Relaxed structures: amorphous Si0.7Ta0.3O1.84N0.2 on GaN

The learned potential PET-MAD made the insulator by melting and quenching. DFT then relaxed each cell, the stacks only partly.

A periodic stack with two interfaces, and hydrogen caps where the channel is cut (Ga120H18N129O75Si26Ta11), relaxed in r2SCAN:
379
Lattice="9.5674 5.5237 0 -9.5674 5.5237 0 0 0 47.0113" pbc="T T T"
Ga -6.41 5.366 0
Ga 3.216 5.453 0.001
Ga 4.819 8.205 0.002
Ga 1.677 8.361 0.037
Ga 9.537 5.509 0.137
Ga -1.57 8.319 0.135
Ga 6.359 5.49 0.298
N -4.707 4.599 0.489
N -1.572 4.595 0.475
N -6.324 7.273 0.529
N 0.08 7.335 0.551
N -3.188 7.38 0.64
N 0.019 1.847 0.652
N -3.141 1.868 0.693
N 1.64 4.513 0.682
N 4.77 4.546 0.721
N 3.191 7.316 0.659
N -8.017 4.633 0.755
N -1.575 10.121 0.8
Ga -4.764 4.609 2.534
Ga -1.597 4.604 2.521
Ga -6.367 7.357 2.539
Ga -3.18 1.86 2.625
Ga 0.002 1.852 2.601
Ga 1.602 4.59 2.597
Ga 4.766 4.584 2.63
Ga 3.187 7.35 2.597
Ga -3.204 7.365 2.576
Ga 0.019 7.355 2.563
Ga -7.978 4.609 2.664
Ga -1.587 10.123 2.689
N 0 0 3.237
N -4.784 2.762 3.237
N -1.595 2.762 3.237
N 1.595 2.762 3.237
N 4.784 2.762 3.237
N -6.378 5.524 3.237
N -3.189 5.524 3.237
N 0 5.524 3.237
N 3.189 5.524 3.237
N 6.378 5.524 3.237
N -1.595 8.286 3.237
N 1.595 8.286 3.237
Ga 0 0 5.194
Ga -4.784 2.762 5.194
Ga -1.595 2.762 5.194
Ga 1.595 2.762 5.194
Ga 4.784 2.762 5.194
Ga -6.378 5.524 5.194
Ga -3.189 5.524 5.194
Ga 0 5.524 5.194
Ga 3.189 5.524 5.194
Ga 6.378 5.524 5.194
Ga -1.595 8.286 5.194
Ga 1.595 8.286 5.194
N -3.189 1.841 5.835
N 0 1.841 5.835
N 3.189 1.841 5.835
N -7.973 4.603 5.835
N -4.784 4.603 5.835
N -1.595 4.603 5.835
N 1.595 4.603 5.835
N 4.784 4.603 5.835
N 7.973 4.603 5.835
N -3.189 7.365 5.835
N 0 7.365 5.835
N 3.189 7.365 5.835
Ga -3.189 1.841 7.792
Ga 0 1.841 7.792
Ga 3.189 1.841 7.792
Ga -7.973 4.603 7.792
Ga -4.784 4.603 7.792
Ga -1.595 4.603 7.792
Ga 1.595 4.603 7.792
Ga 4.784 4.603 7.792
Ga 7.973 4.603 7.792
Ga -3.189 7.365 7.792
Ga 0 7.365 7.792
Ga 3.189 7.365 7.792
N 0 0 8.432
N -4.784 2.762 8.432
N -1.595 2.762 8.432
N 1.595 2.762 8.432
N 4.784 2.762 8.432
N -6.378 5.524 8.432
N -3.189 5.524 8.432
N 0 5.524 8.432
N 3.189 5.524 8.432
N 6.378 5.524 8.432
N -1.595 8.286 8.432
N 1.595 8.286 8.432
Ga 0 0 10.389
Ga -4.784 2.762 10.389
Ga -1.595 2.762 10.389
Ga 1.595 2.762 10.389
Ga 4.784 2.762 10.389
Ga -6.378 5.524 10.389
Ga -3.189 5.524 10.389
Ga 0 5.524 10.389
Ga 3.189 5.524 10.389
Ga 6.378 5.524 10.389
Ga -1.595 8.286 10.389
Ga 1.595 8.286 10.389
N -3.189 1.841 11.029
N 0 1.841 11.029
N 3.189 1.841 11.029
N -7.973 4.603 11.029
N -4.784 4.603 11.029
N -1.595 4.603 11.029
N 1.595 4.603 11.029
N 4.784 4.603 11.029
N 7.973 4.603 11.029
N -3.189 7.365 11.029
N 0 7.365 11.029
N 3.189 7.365 11.029
H -3.189 1.841 12.049
H 0 1.841 12.049
H 3.189 1.841 12.049
H -7.973 4.603 12.049
H -1.595 4.603 12.049
H 4.784 4.603 12.049
H -3.189 7.365 12.049
H 0 7.365 12.049
H 3.189 7.365 12.049
H -3.189 1.841 16.009
H 0 1.841 16.009
H 3.189 1.841 16.009
H -7.973 4.603 16.009
H -1.595 4.603 16.009
H 4.784 4.603 16.009
H -3.189 7.365 16.009
H 0 7.365 16.009
H 3.189 7.365 16.009
N -3.189 1.841 17.029
N 0 1.841 17.029
N 3.189 1.841 17.029
N -7.973 4.603 17.029
N -4.784 4.603 17.029
N -1.595 4.603 17.029
N 1.595 4.603 17.029
N 4.784 4.603 17.029
N 7.973 4.603 17.029
N -3.189 7.365 17.029
N 0 7.365 17.029
N 3.189 7.365 17.029
Ga 0 0 17.669
Ga -4.784 2.762 17.669
Ga -1.595 2.762 17.669
Ga 1.595 2.762 17.669
Ga 4.784 2.762 17.669
Ga -6.378 5.524 17.669
Ga -3.189 5.524 17.669
Ga 0 5.524 17.669
Ga 3.189 5.524 17.669
Ga 6.378 5.524 17.669
Ga -1.595 8.286 17.669
Ga 1.595 8.286 17.669
N 0 0 19.626
N -4.784 2.762 19.626
N -1.595 2.762 19.626
N 1.595 2.762 19.626
N 4.784 2.762 19.626
N -6.378 5.524 19.626
N -3.189 5.524 19.626
N 0 5.524 19.626
N 3.189 5.524 19.626
N 6.378 5.524 19.626
N -1.595 8.286 19.626
N 1.595 8.286 19.626
Ga -3.189 1.841 20.266
Ga 0 1.841 20.266
Ga 3.189 1.841 20.266
Ga -7.973 4.603 20.266
Ga -4.784 4.603 20.266
Ga -1.595 4.603 20.266
Ga 1.595 4.603 20.266
Ga 4.784 4.603 20.266
Ga 7.973 4.603 20.266
Ga -3.189 7.365 20.266
Ga 0 7.365 20.266
Ga 3.189 7.365 20.266
N -3.189 1.841 22.223
N 0 1.841 22.223
N 3.189 1.841 22.223
N -7.973 4.603 22.223
N -4.784 4.603 22.223
N -1.595 4.603 22.223
N 1.595 4.603 22.223
N 4.784 4.603 22.223
N 7.973 4.603 22.223
N -3.189 7.365 22.223
N 0 7.365 22.223
N 3.189 7.365 22.223
Ga 0 0 22.863
Ga -4.784 2.762 22.863
Ga -1.595 2.762 22.863
Ga 1.595 2.762 22.863
Ga 4.784 2.762 22.863
Ga -6.378 5.524 22.863
Ga -3.189 5.524 22.863
Ga 0 5.524 22.863
Ga 3.189 5.524 22.863
Ga 6.378 5.524 22.863
Ga -1.595 8.286 22.863
Ga 1.595 8.286 22.863
N 0 0 24.82
N -4.784 2.762 24.82
N -1.595 2.762 24.82
N 1.595 2.762 24.82
N 4.784 2.762 24.82
N -6.378 5.524 24.82
N -3.189 5.524 24.82
N 0 5.524 24.82
N 3.189 5.524 24.82
N 6.378 5.524 24.82
N -1.595 8.286 24.82
N 1.595 8.286 24.82
Ga -4.773 4.604 25.447
Ga -1.59 4.606 25.445
Ga 1.579 4.606 25.45
Ga 3.188 7.377 25.429
Ga -0.008 1.834 25.496
Ga 3.185 1.853 25.467
Ga -8.001 4.621 25.496
Ga 4.801 4.59 25.505
Ga 7.993 4.619 25.519
Ga -3.196 7.375 25.467
Ga -0.002 7.367 25.451
Ga 6.37 7.366 25.453
N 3.169 7.408 27.34
N 3.127 1.875 27.446
N -4.771 4.642 27.383
N -1.584 4.647 27.357
N 1.561 4.638 27.401
N -3.23 7.422 27.388
N -0.01 7.403 27.372
N 6.335 7.386 27.364
N -0.034 1.891 27.455
N 4.801 4.578 27.512
N -8.045 4.692 27.468
N 8.028 4.677 27.486
Ga -6.385 5.529 27.93
Ga 3.196 5.58 27.907
Ga -4.788 2.779 28.018
Ga -1.663 2.84 28.021
Ga 1.533 2.821 28.021
Ga -3.171 5.565 28.006
Ga -1.608 8.345 28.019
Ga 1.558 8.321 27.997
Ga -0.038 5.589 28.059
Ga 6.4 5.572 28.104
Ga -4.813 8.226 28.173
Ga -0.027 0.144 28.37
O 2.928 5.535 29.72
O -1.934 2.809 29.796
O -6.263 5.234 29.842
O -2.836 5.685 29.77
O -1.595 8.076 29.799
O 4.458 8.381 29.809
O 1.753 8.524 29.797
O 6.754 5.764 29.865
O -5.125 7.641 29.942
O 1.359 3.134 30.04
N -0.09 5.774 30.026
Si 3.133 9.087 30.349
N -0.17 0.889 30.396
Si -1.625 6.563 30.366
Si -1.867 1.366 30.538
Ta 1.525 4.995 30.713
Si -5.782 6.513 30.858
Si 0.907 1.934 31.217
O -7.188 6.887 31.577
O -1.94 6.731 31.946
O 3.087 9.223 31.939
O -4.869 5.814 32.033
O -2.373 1.628 32.058
O 2.29 5.322 32.344
O 0.51 2.893 32.556
N 4.881 3.285 32.857
Si -5.383 4.454 32.858
O 4.806 6.331 32.95
O -4.143 3.444 33.063
Si 5.994 7.425 33.084
Ta -3.023 7.795 33.055
Ta 3.864 4.702 33.471
O -1.83 9.134 33.513
Si 0.756 3.519 34.132
O -6.169 4.922 34.16
O 2.335 3.812 34.329
O -0.182 4.857 34.386
O -2.889 6.707 34.523
O -2.867 1.797 34.553
N 0.527 10.192 34.597
Si -0.783 9.267 34.813
Si -7.507 4.883 35.118
O 4.626 5.033 35.263
O -0.614 7.69 35.283
O 0.386 2.517 35.393
Ta -1.338 5.894 35.584
O -2.419 4.243 35.684
Si -3.012 2.769 35.826
O -1.983 9.811 35.949
O -7.257 6.299 35.962
O 4.963 8.179 36.238
O 2.462 9.207 36.173
Ta 5.837 4.507 36.518
Si 1.132 1.684 36.563
O -2.185 2.035 37.029
Si 3.63 8.585 37.047
O -0.052 5.972 37.072
O -2.723 6.362 37.101
O -4.415 8.442 37.113
O 0.148 0.582 37.339
O 2.851 7.342 37.79
O 1.657 2.579 37.859
O 5.802 5.7 37.984
O -5.416 4.173 38.146
Ta 0.944 7.224 38.111
Ta -3.897 6.946 38.341
Si 6.784 6.951 38.383
O 0.301 9.035 38.382
Ta -0.022 10.826 38.99
O -5.737 7.225 39.106
O -3.524 2.588 39.192
O -2.791 8.189 39.249
Si 2.287 2.129 39.306
O 7.954 6.296 39.293
Si -4.416 3.931 39.395
N -3.527 5.36 39.649
O -8.183 6.29 39.748
N 0.812 6.53 39.767
O 2.091 3.266 40.502
O -5.303 3.56 40.701
N -0.933 9.724 40.808
Ta -2.722 8.759 41.042
O 5.968 4.871 41.153
Si -2.977 5.723 41.224
O -1.373 6.138 41.326
Si 0.282 6.466 41.342
O -3.687 7.176 41.587
Si 1.802 3.784 42.044
Si -4.591 3.336 42.13
O 0.57 7.953 42.085
O -3.44 4.517 42.243
O 5.712 7.408 42.208
N 1.158 5.365 42.392
Si 6.115 5.87 42.486
Ta -0.319 9.579 42.53
O 0.617 2.741 42.575
O 3.08 3.539 43.013
O -8.624 5.449 42.995
O -2.009 8.449 42.953
N 7.75 5.742 43.123
O -5.838 3.433 43.157
O 5.02 5.16 43.411
Ta 0.358 1.498 43.921
Si 0.935 5.995 44.03
O -0.51 6.727 43.953
Si 4.056 4.132 44.215
O 2.025 7.196 44.425
Si -1.902 7.391 44.365
Si 3.252 8.291 44.548
Si 7.688 5.975 44.793
O -1.392 2.091 45.03
O 4.792 2.941 45.035
O -2.852 6.244 45.007
O 1.549 1.986 45.194
O 0.593 4.947 45.215
O 3.198 4.985 45.262
O 9.192 5.43 45.287
O 4.612 7.801 45.253
O -1.607 8.596 45.368
O 6.39 5.543 45.523
O 2.547 9.393 45.572
Ga -3.111 5.637 46.793
Ga -1.557 2.712 46.95
Ga 0.115 5.443 46.928
Ga -4.746 8.299 46.873
Ga 1.642 2.699 46.98

A periodic stack with two interfaces, and hydrogen caps where the channel is cut (Ga120H18N129O75Si26Ta11), relaxed in r2SCAN:
379
Lattice="9.5674 5.5237 0 -9.5674 5.5237 0 0 0 47.04" pbc="T T T"
Ga -1.66 2.778 0.037
Ga -3.226 5.535 0.007
Ga 3.17 5.562 0.038
Ga -4.84 2.796 0.07
Ga 1.548 2.761 0.144
Ga 6.332 5.579 0.127
Ga -1.628 8.316 0.081
N -0.051 1.826 0.585
N 3.157 1.882 0.644
N -1.592 4.611 0.625
N 1.568 4.6 0.629
N -3.247 7.383 0.607
N 3.123 7.401 0.624
N 1.582 10.084 0.638
N -3.219 1.898 0.715
N 4.736 4.629 0.696
N -4.845 4.666 0.661
N 7.936 4.66 0.69
N -0.045 7.337 0.65
Ga -0.015 1.831 2.595
Ga -3.193 1.851 2.632
Ga -4.795 4.616 2.591
Ga -1.588 4.61 2.582
Ga 1.59 4.611 2.6
Ga 4.774 4.603 2.616
Ga 7.973 4.613 2.616
Ga -6.372 7.366 2.602
Ga -3.198 7.366 2.578
Ga 0.004 7.36 2.577
Ga 3.172 7.378 2.575
Ga 1.599 10.108 2.571
N 0 0 3.237
N -4.784 2.762 3.237
N -1.595 2.762 3.237
N 1.595 2.762 3.237
N 4.784 2.762 3.237
N -6.378 5.524 3.237
N -3.189 5.524 3.237
N 0 5.524 3.237
N 3.189 5.524 3.237
N 6.378 5.524 3.237
N -1.595 8.286 3.237
N 1.595 8.286 3.237
Ga 0 0 5.194
Ga -4.784 2.762 5.194
Ga -1.595 2.762 5.194
Ga 1.595 2.762 5.194
Ga 4.784 2.762 5.194
Ga -6.378 5.524 5.194
Ga -3.189 5.524 5.194
Ga 0 5.524 5.194
Ga 3.189 5.524 5.194
Ga 6.378 5.524 5.194
Ga -1.595 8.286 5.194
Ga 1.595 8.286 5.194
N -3.189 1.841 5.835
N 0 1.841 5.835
N 3.189 1.841 5.835
N -7.973 4.603 5.835
N -4.784 4.603 5.835
N -1.595 4.603 5.835
N 1.595 4.603 5.835
N 4.784 4.603 5.835
N 7.973 4.603 5.835
N -3.189 7.365 5.835
N 0 7.365 5.835
N 3.189 7.365 5.835
Ga -3.189 1.841 7.792
Ga 0 1.841 7.792
Ga 3.189 1.841 7.792
Ga -7.973 4.603 7.792
Ga -4.784 4.603 7.792
Ga -1.595 4.603 7.792
Ga 1.595 4.603 7.792
Ga 4.784 4.603 7.792
Ga 7.973 4.603 7.792
Ga -3.189 7.365 7.792
Ga 0 7.365 7.792
Ga 3.189 7.365 7.792
N 0 0 8.432
N -4.784 2.762 8.432
N -1.595 2.762 8.432
N 1.595 2.762 8.432
N 4.784 2.762 8.432
N -6.378 5.524 8.432
N -3.189 5.524 8.432
N 0 5.524 8.432
N 3.189 5.524 8.432
N 6.378 5.524 8.432
N -1.595 8.286 8.432
N 1.595 8.286 8.432
Ga 0 0 10.389
Ga -4.784 2.762 10.389
Ga -1.595 2.762 10.389
Ga 1.595 2.762 10.389
Ga 4.784 2.762 10.389
Ga -6.378 5.524 10.389
Ga -3.189 5.524 10.389
Ga 0 5.524 10.389
Ga 3.189 5.524 10.389
Ga 6.378 5.524 10.389
Ga -1.595 8.286 10.389
Ga 1.595 8.286 10.389
N -3.189 1.841 11.029
N 0 1.841 11.029
N 3.189 1.841 11.029
N -7.973 4.603 11.029
N -4.784 4.603 11.029
N -1.595 4.603 11.029
N 1.595 4.603 11.029
N 4.784 4.603 11.029
N 7.973 4.603 11.029
N -3.189 7.365 11.029
N 0 7.365 11.029
N 3.189 7.365 11.029
H -3.189 1.841 12.049
H 0 1.841 12.049
H 3.189 1.841 12.049
H -7.973 4.603 12.049
H -1.595 4.603 12.049
H 4.784 4.603 12.049
H -3.189 7.365 12.049
H 0 7.365 12.049
H 3.189 7.365 12.049
H -3.189 1.841 16.009
H 0 1.841 16.009
H 3.189 1.841 16.009
H -7.973 4.603 16.009
H -1.595 4.603 16.009
H 4.784 4.603 16.009
H -3.189 7.365 16.009
H 0 7.365 16.009
H 3.189 7.365 16.009
N -3.189 1.841 17.029
N 0 1.841 17.029
N 3.189 1.841 17.029
N -7.973 4.603 17.029
N -4.784 4.603 17.029
N -1.595 4.603 17.029
N 1.595 4.603 17.029
N 4.784 4.603 17.029
N 7.973 4.603 17.029
N -3.189 7.365 17.029
N 0 7.365 17.029
N 3.189 7.365 17.029
Ga 0 0 17.669
Ga -4.784 2.762 17.669
Ga -1.595 2.762 17.669
Ga 1.595 2.762 17.669
Ga 4.784 2.762 17.669
Ga -6.378 5.524 17.669
Ga -3.189 5.524 17.669
Ga 0 5.524 17.669
Ga 3.189 5.524 17.669
Ga 6.378 5.524 17.669
Ga -1.595 8.286 17.669
Ga 1.595 8.286 17.669
N 0 0 19.626
N -4.784 2.762 19.626
N -1.595 2.762 19.626
N 1.595 2.762 19.626
N 4.784 2.762 19.626
N -6.378 5.524 19.626
N -3.189 5.524 19.626
N 0 5.524 19.626
N 3.189 5.524 19.626
N 6.378 5.524 19.626
N -1.595 8.286 19.626
N 1.595 8.286 19.626
Ga -3.189 1.841 20.266
Ga 0 1.841 20.266
Ga 3.189 1.841 20.266
Ga -7.973 4.603 20.266
Ga -4.784 4.603 20.266
Ga -1.595 4.603 20.266
Ga 1.595 4.603 20.266
Ga 4.784 4.603 20.266
Ga 7.973 4.603 20.266
Ga -3.189 7.365 20.266
Ga 0 7.365 20.266
Ga 3.189 7.365 20.266
N -3.189 1.841 22.223
N 0 1.841 22.223
N 3.189 1.841 22.223
N -7.973 4.603 22.223
N -4.784 4.603 22.223
N -1.595 4.603 22.223
N 1.595 4.603 22.223
N 4.784 4.603 22.223
N 7.973 4.603 22.223
N -3.189 7.365 22.223
N 0 7.365 22.223
N 3.189 7.365 22.223
Ga 0 0 22.863
Ga -4.784 2.762 22.863
Ga -1.595 2.762 22.863
Ga 1.595 2.762 22.863
Ga 4.784 2.762 22.863
Ga -6.378 5.524 22.863
Ga -3.189 5.524 22.863
Ga 0 5.524 22.863
Ga 3.189 5.524 22.863
Ga 6.378 5.524 22.863
Ga -1.595 8.286 22.863
Ga 1.595 8.286 22.863
N 0 0 24.82
N -4.784 2.762 24.82
N -1.595 2.762 24.82
N 1.595 2.762 24.82
N 4.784 2.762 24.82
N -6.378 5.524 24.82
N -3.189 5.524 24.82
N 0 5.524 24.82
N 3.189 5.524 24.82
N 6.378 5.524 24.82
N -1.595 8.286 24.82
N 1.595 8.286 24.82
Ga -3.189 1.841 25.425
Ga -1.608 4.604 25.439
Ga 1.599 4.594 25.445
Ga 0.008 7.361 25.445
Ga 3.192 7.373 25.364
Ga 0.001 1.82 25.501
Ga -4.779 4.621 25.463
Ga 4.783 4.613 25.481
Ga -6.374 7.359 25.487
Ga -3.189 7.371 25.508
Ga -1.562 10.116 25.452
Ga -7.963 4.6 25.565
N 3.255 7.405 27.235
N -4.729 4.642 27.391
N -1.628 4.59 27.364
N 1.642 4.566 27.385
N 0.061 7.305 27.368
N 6.399 7.349 27.358
N -6.364 7.355 27.422
N -1.479 10.062 27.356
N -0.005 1.782 27.495
N 4.795 4.68 27.479
N -3.182 7.407 27.512
N 1.665 10.077 27.625
Ga -4.756 2.784 27.891
Ga 6.503 5.495 27.941
Ga 1.599 2.725 28.041
Ga -1.599 2.753 27.955
Ga 0.029 5.477 27.991
Ga 3.138 5.646 27.957
Ga 1.675 8.142 28.038
Ga -1.498 8.26 28.048
Ga 4.746 2.825 28.13
Ga -3.172 5.547 28.101
Ga -6.264 5.542 28.204
Ga 0.011 10.987 28.344
O 2.191 6.696 29.424
O 7.439 5.662 29.534
N -0.226 5.017 29.745
O 4.519 8.43 29.656
O -0.929 8.294 29.785
O -1.985 2.735 29.909
O 1.592 2.667 29.89
O -5.508 5.929 29.873
N 4.457 3.124 29.981
O -8.996 5.511 30.144
O -2.946 5.611 30.053
Si 7.261 6.774 30.651
Ta -1.525 4.493 30.788
Ta 2.913 3.293 31
Si 2.099 6.592 31.07
Si 4.702 7.872 31.122
O 5.753 6.635 31.178
Ta -4.457 6.859 31.153
O 2.426 5.063 31.491
O -2.909 7.928 31.463
O 0.728 7.213 31.592
Ta -0.996 8.097 31.649
Si 0.072 0.156 31.66
O -1.179 1.207 31.79
O 3.295 7.452 31.755
O -4.106 3.451 32.031
O -5.972 7.554 32.208
O -0.553 9.797 32.246
O -0.527 4.69 32.38
O 1.127 0.664 32.794
O -6.393 4.651 32.795
O -4.06 5.817 32.763
Si -4.815 4.431 33.111
O -1.232 7.014 33.287
Si -0.586 5.605 33.732
Si -7.391 5.447 33.781
O -4.783 3.691 34.522
O -1.52 4.602 34.58
O 0.786 5.87 34.556
O 1.345 9.874 34.717
O -6.571 6.316 34.877
O 3.196 5.989 35.499
Si 1.615 6.132 35.937
Si -4.486 3.545 36.115
Si -1.735 4.172 36.099
O 5.876 5.346 36.091
O -2.933 3.141 36.233
Si -6.26 6.136 36.505
Si 4.461 6.119 36.517
Ta 0.762 9.549 36.452
O -1.092 9.954 36.537
O 4.434 7.733 36.737
O -0.489 3.37 36.75
N -4.912 5.046 36.786
O -2.161 5.583 36.793
N 1.072 7.604 36.766
O -3.027 8.279 36.847
Si 6.857 4.345 36.971
O 1.488 4.922 37.004
N -7.801 5.783 37.172
O -5.47 7.355 37.23
Ta -3.644 6.561 37.492
O 4.136 5.434 37.934
Ta 0.381 4.021 38.293
O 1.4 9.371 38.422
N 6.688 4.789 38.653
Si -8.232 5.463 38.815
O 0.096 5.858 38.811
Ta 0.654 7.598 38.922
O -0.267 0.165 39.033
O 1.686 2.851 39.111
O -1.28 3.908 39.23
Si 5.028 4.934 39.194
O -3.032 6.163 39.197
O -0.849 8.646 39.48
O 4.395 3.479 39.61
Si -1.435 10.2 39.588
Si -2.408 4.81 40.056
Si 2.879 3.281 40.201
O -7.462 5.615 40.205
O 1.92 7.36 40.211
O 4.731 6 40.368
N -3.678 3.906 40.47
O 2.366 4.724 40.683
O 7.872 5.082 41.109
O -1.354 5.569 41.168
O 3.005 2.16 41.372
Ta 3.18 6.397 41.458
Si -6.844 6.103 41.646
Si -4.617 3.862 41.79
O 3.923 8.083 41.939
O -5.583 5.198 42.023
Si 8.013 4.994 42.706
Ta -0.386 5.508 42.756
N 1.45 6.106 42.824
O 4.017 5.364 42.851
O -7.917 6.002 42.88
O -0.61 3.609 43.01
O -3.585 3.773 43.093
O -0.407 9.445 43.099
O 6.584 4.415 43.22
O -1.279 0.988 43.27
O -1.087 7.01 43.581
Si -0.768 2.349 43.974
Ta 5.053 4.733 44.251
Si -0.398 8.342 44.318
Si -8.112 6.14 44.489
Si 1.628 6.29 44.542
O 0.69 2.123 44.73
Si -3.437 3.755 44.66
N 1.152 7.886 45.021
O -1.941 2.829 45.103
O 0.389 5.303 45.126
O 4.616 3.196 45.204
O 3.033 5.719 45.217
O 0.347 10.745 45.237
O -4.66 2.987 45.33
O -3.101 5.201 45.267
O -6.71 6.037 45.261
O 5.912 5.865 45.406
O -1.535 8.715 45.385
Ga 1.509 8.276 46.876
Ga 4.74 2.812 47.01
Ga -0.024 5.523 46.955
Ga -6.437 5.551 47.007
Ga -0.014 10.977 47.018
